Relaxed crystal structures

Li2SiOS2 (Cmc21), relaxed in HSE06:
{"group": "Cmc2_1", "cell": {"a": 12.338, "b": 6.85, "c": 4.886}, "sites": [["Li", "8b", 0.1666, 0.1505, 0], ["Si", "4a", 0, 0.3668, 0.4279], ["O", "4a", 0, 0.4269, 0.101], ["S", "8b", 0.1431, 0.2127, 0.5037]]}

Be2Si2As3P (C2), relaxed in HSE06:
{"group": "C2", "cell": {"a": 11.749, "b": 5.273, "c": 5.268, "beta": 116.5}, "sites": [["Be", "4c", 0.1219, 0, 0.8636], ["Si", "4c", 0.1231, 0.514, 0.3791], ["As", "2a", 0, 0.2414, 0], ["As", "4c", 0.2499, 0.2578, 0.7689], ["P", "2b", 0, 0.7704, 0.5]]}

Cu2MgSiTe4 (I-42m), relaxed in HSE06:
{"group": "I-42m", "cell": {"a": 6.158, "c": 11.815}, "sites": [["Cu", "4d", 0, 0.5, 0.25], ["Mg", "2a", 0, 0, 0], ["Si", "2b", 0, 0, 0.5], ["Te", "8i", 0.2302, 0.2302, 0.369]]}

BeSiN2 (Pna21), relaxed in HSE06:
{"group": "Pna2_1", "cell": {"a": 4.962, "b": 5.729, "c": 4.66}, "sites": [["Be", "4a", 0.083, 0.6252, 0], ["Si", "4a", 0.0854, 0.125, -0.0005], ["N", "4a", 0.0793, 0.1224, 0.3745], ["N", "4a", 0.0843, 0.6278, 0.3792]]}
